Relaxed crystal structures

Sc2W3O12 (Pbcn), no spin, relaxed in r2SCAN:
{"group": "Pbcn", "cell": {"a": 13.367, "b": 9.622, "c": 9.718}, "sites": [["Sc", "8d", 0.3812, 0.2493, 0.4658], ["W", "4c", 0, 0.4757, 0.25], ["W", "8d", 0.3556, 0.3958, 0.1191], ["O", "8d", 0.1396, 0.078, 0.0918], ["O", "8d", 0.0603, 0.3701, 0.1257], ["O", "8d", 0.2606, 0.3213, 0.015], ["O", "8d", 0.4095, 0.0829, 0.3309], ["O", "8d", 0.4723, 0.3213, 0.0751], ["O", "8d", 0.3309, 0.3635, 0.2957]]}

Al2W3O12 (Pbcn), no spin, relaxed in r2SCAN:
{"group": "Pbcn", "cell": {"a": 12.605, "b": 9.075, "c": 9.158}, "sites": [["Al", "8d", 0.3805, 0.2498, 0.4654], ["W", "4c", 0, 0.4761, 0.25], ["W", "8d", 0.3551, 0.3971, 0.1196], ["O", "8d", 0.1394, 0.0903, 0.0925], ["O", "8d", 0.0641, 0.3652, 0.1181], ["O", "8d", 0.2556, 0.3183, 0.0078], ["O", "8d", 0.4038, 0.0902, 0.3348], ["O", "8d", 0.4792, 0.3186, 0.0739], ["O", "8d", 0.3296, 0.3632, 0.3071]]}

Al2O3 (R-3c), no spin, relaxed in r2SCAN:
{"group": "R-3c", "cell": {"a": 4.759, "c": 12.996}, "sites": [["Al", "12c", 0, 0, 0.3519], ["O", "18e", 0.3064, 0, 0.25]]}

Sc2O3 (Ia-3), no spin, relaxed in r2SCAN:
{"group": "Ia-3", "cell": {"a": 9.835}, "sites": [["Sc", "8b", 0.25, 0.25, 0.25], ["Sc", "24d", 0.9641, 0, 0.25], ["O", "48e", 0.3915, 0.1545, 0.3812]]}

Gd2W4O15 (P21/c), relaxed in BEEF-vdW:
{"group": "P2_1/c", "cell": {"a": 7.033, "b": 9.849, "c": 10.926, "beta": 105.35}, "sites": [["Gd", "4e", 0.2921, 0.025, 0.7231], ["W", "4e", 0.1165, 0.0923, 0.1542], ["W", "4e", 0.4189, 0.7436, 0.9905], ["O", "2a", 0, 0, 0], ["O", "4e", 0.0461, 0.0272, 0.2873], ["O", "4e", 0.1137, 0.2281, 0.6486], ["O", "4e", 0.2601, 0.6365, 0.3859], ["O", "4e", 0.2826, 0.652, 0.0805], ["O", "4e", 0.3688, 0.0505, 0.1838], ["O", "4e", 0.3868, 0.1672, 0.9005], ["O", "4e", 0.4755, 0.1299, 0.5998]]}
